Relaxed point defects in Hf5Sb3Mn (P63/mcm)

Each is one defect in a periodic cell, named by the atoms that it adds and removes. Nearby atoms may have rearranged, and its site needn't be the most stable one. Unless it was free, the lattice is the bulk crystal's, which may come from another functional.

One interstitial O atom (Hf10Mn2OSb6, net moment 4 μB), relaxed in r2SCAN with the lattice free:
19
Lattice="0 0 -5.8734 -4.2954 -7.4399 0 -4.2954 7.4399 0" pbc="T T T"
Hf -4.318 -2.493 -5.852
Hf -4.318 2.467 -5.852
Mn -0.023 -0.013 -5.529
Sb -2.736 -4.713 -4.404
Hf -1.263 -2.161 -4.404
Hf -6.133 -0.013 -4.404
Sb -3.187 -0.013 -4.404
Hf -1.263 2.135 -4.404
Sb -2.736 4.686 -4.404
Mn -0.023 -0.013 -3.279
Hf -4.318 -2.493 -2.956
Hf -4.318 2.467 -2.956
Hf -3.213 -5.538 -1.467
Sb -1.716 -2.947 -1.467
Sb -5.226 -0.013 -1.467
Hf -2.234 -0.013 -1.467
O -0.023 -0.013 -1.467
Sb -1.716 2.92 -1.467
Hf -3.213 5.512 -1.467
